Relaxed surfaces of Bi3Mg4 (P-3m1)

Miller indices refer to the conventional cell with roughly a = 4.6 Å, c = 21.1 Å. A slab's termination, or an adsorbate's site, needn't be the most stable one. Unless it was free, the lattice is the bulk crystal's, which may come from another functional.

A (0001) slab (6 Bi and 8 Mg atoms), relaxed in r2SCAN:
14
Lattice="4.643 0 0 -2.3215 4.021 0 0 0 33.4876" pbc="T T F"
Bi 0 2.681 7.175
Mg 2.322 1.34 8.339
Mg 0 2.681 10.143
Bi 2.322 1.34 11.396
Mg 0 0 12.96
Bi 0 2.681 14.693
Mg 2.322 1.34 15.783
Mg 0 2.681 17.705
Bi 2.322 1.34 18.795
Mg 0 0 20.528
Bi 0 2.681 22.091
Mg 2.322 1.34 23.345
Mg 0 2.681 25.149
Bi 2.322 1.34 26.312

A (0001) slab with Cl added as an adsorbate (18 Bi, 1 Cl and 24 Mg atoms), relaxed in r2SCAN with the first 21 atoms held:
43
Lattice="0 8.042 0 -6.9646 4.021 0 0 0 33.4876" pbc="T T F"
Bi -4.643 2.681 5.925
Bi 0 2.681 5.925
Bi -2.322 6.702 5.925
Mg -2.322 1.34 7.089
Mg -4.643 5.361 7.089
Mg 0 5.361 7.089
Mg -4.643 2.681 8.893
Mg 0 2.681 8.893
Mg -2.322 6.702 8.893
Bi -2.322 1.34 10.146
Bi -4.643 5.361 10.146
Bi 0 5.361 10.146
Mg 0 0 11.71
Mg -2.322 4.021 11.71
Mg -4.643 8.042 11.71
Bi -4.643 2.681 13.443
Bi 0 2.681 13.443
Bi -2.322 6.702 13.443
Mg -2.322 1.34 14.533
Mg -4.643 5.361 14.533
Mg 0 5.361 14.533
Mg -0.031 2.698 16.417
Mg -2.305 6.709 16.445
Mg -4.641 10.705 16.445
Bi -4.674 5.379 17.517
Bi -2.313 1.346 17.579
Bi -0.001 5.351 17.579
Mg -2.412 4.073 19.041
Mg -6.877 4.079 19.27
Mg -4.65 7.938 19.27
Bi -2.186 6.692 20.759
Bi -4.567 10.61 20.759
Bi -6.545 6.459 21.231
Mg -2.168 1.456 21.972
Mg -0.024 5.171 21.972
Mg -4.148 5.075 22.223
Mg -1.966 6.987 23.634
Mg -4.712 10.272 23.634
Mg -6.94 6.687 24.238
Bi -3.036 4.434 25.147
Bi -0.082 5.491 25.141
Bi -2.475 9.389 25.141
Cl -5.529 5.873 25.876

A (0001) slab with Cl added as an adsorbate (18 Bi, 1 Cl and 24 Mg atoms), relaxed in r2SCAN with the first 21 atoms held:
43
Lattice="0 8.042 0 -6.9646 4.021 0 0 0 33.4876" pbc="T T F"
Bi -4.643 2.681 5.925
Bi 0 2.681 5.925
Bi -2.322 6.702 5.925
Mg -2.322 1.34 7.089
Mg -4.643 5.361 7.089
Mg 0 5.361 7.089
Mg -4.643 2.681 8.893
Mg 0 2.681 8.893
Mg -2.322 6.702 8.893
Bi -2.322 1.34 10.146
Bi -4.643 5.361 10.146
Bi 0 5.361 10.146
Mg 0 0 11.71
Mg -2.322 4.021 11.71
Mg -4.643 8.042 11.71
Bi -4.643 2.681 13.443
Bi 0 2.681 13.443
Bi -2.322 6.702 13.443
Mg -2.322 1.34 14.533
Mg -4.643 5.361 14.533
Mg 0 5.361 14.533
Mg -4.623 2.692 16.428
Mg -0.008 2.692 16.445
Mg -2.315 6.689 16.445
Bi -6.92 9.408 17.546
Bi -4.666 5.37 17.553
Bi -2.325 9.358 17.553
Mg -2.297 4.035 19.054
Mg -6.94 4.061 19.282
Mg -4.596 8.043 19.282
Bi -0.127 2.83 20.799
Bi -2.256 6.517 20.799
Bi -4.333 2.86 20.989
Mg -6.67 9.552 21.985
Mg -4.833 5.74 22.124
Mg -2.089 9.028 22.124
Mg -4.355 2.847 23.842
Mg -0.496 3.062 23.798
Mg -2.24 6.081 23.798
Cl -2.604 3.858 25.055
Bi -4.865 6.69 25.057
Bi -1.282 8.526 25.057
Bi -6.517 9.641 25.066

A (0001) slab with Cl added as an adsorbate (18 Bi, 1 Cl and 24 Mg atoms), relaxed in r2SCAN with the first 21 atoms held:
43
Lattice="0 8.042 0 -6.9646 4.021 0 0 0 33.4876" pbc="T T F"
Bi -4.643 2.681 5.925
Bi 0 2.681 5.925
Bi -2.322 6.702 5.925
Mg -2.322 1.34 7.089
Mg -4.643 5.361 7.089
Mg 0 5.361 7.089
Mg -4.643 2.681 8.893
Mg 0 2.681 8.893
Mg -2.322 6.702 8.893
Bi -2.322 1.34 10.146
Bi -4.643 5.361 10.146
Bi 0 5.361 10.146
Mg 0 0 11.71
Mg -2.322 4.021 11.71
Mg -4.643 8.042 11.71
Bi -4.643 2.681 13.443
Bi 0 2.681 13.443
Bi -2.322 6.702 13.443
Mg -2.322 1.34 14.533
Mg -4.643 5.361 14.533
Mg 0 5.361 14.533
Mg 0 2.681 16.425
Mg -4.643 2.681 16.451
Mg -2.322 6.702 16.451
Bi -2.311 1.347 17.55
Bi 0 5.349 17.55
Bi -4.654 5.368 17.55
Mg 0 0.037 19.213
Mg -2.29 4.003 19.213
Mg -4.675 8.024 19.213
Bi -4.643 2.681 20.732
Bi -2.322 6.702 20.732
Bi 0 2.681 21.113
Mg -4.579 5.324 22.076
Mg 0 5.436 22.076
Mg -2.386 9.345 22.076
Mg -4.643 2.681 23.653
Mg -2.322 6.702 23.653
Mg 0 2.681 24.079
Bi -4.18 5.094 25.149
Bi 0 5.897 25.149
Bi -2.785 9.115 25.149
Cl 0 2.681 26.359

A (0001) slab (18 Bi and 24 Mg atoms), relaxed in r2SCAN with the first 21 atoms held:
42
Lattice="0 8.042 0 -6.9646 4.021 0 0 0 33.4876" pbc="T T F"
Bi -4.643 2.681 5.925
Bi 0 2.681 5.925
Bi -2.322 6.702 5.925
Mg -2.322 1.34 7.089
Mg -4.643 5.361 7.089
Mg 0 5.361 7.089
Mg -4.643 2.681 8.893
Mg 0 2.681 8.893
Mg -2.322 6.702 8.893
Bi -2.322 1.34 10.146
Bi -4.643 5.361 10.146
Bi 0 5.361 10.146
Mg 0 0 11.71
Mg -2.322 4.021 11.71
Mg -4.643 8.042 11.71
Bi -4.643 2.681 13.443
Bi 0 2.681 13.443
Bi -2.322 6.702 13.443
Mg -2.322 1.34 14.533
Mg -4.643 5.361 14.533
Mg 0 5.361 14.533
Mg -0.02 2.692 16.411
Mg -2.316 6.709 16.433
Mg -4.646 10.714 16.433
Bi -4.669 5.377 17.54
Bi -2.313 1.354 17.585
Bi -0.008 5.347 17.585
Mg -2.398 4.065 19.056
Mg -6.925 4.03 19.212
Mg -4.631 8.003 19.212
Bi -2.253 6.7 20.812
Bi -4.607 10.665 20.812
Bi -6.67 6.532 21.083
Mg -2.24 1.404 21.962
Mg -0.014 5.259 21.962
Mg -4.313 5.171 22.249
Mg -2.11 6.925 23.71
Mg -4.73 10.428 23.71
Mg -0.091 2.733 23.971
Bi -2.398 1.424 25.15
Bi -0.11 5.385 25.15
Bi -3.328 4.602 25.203
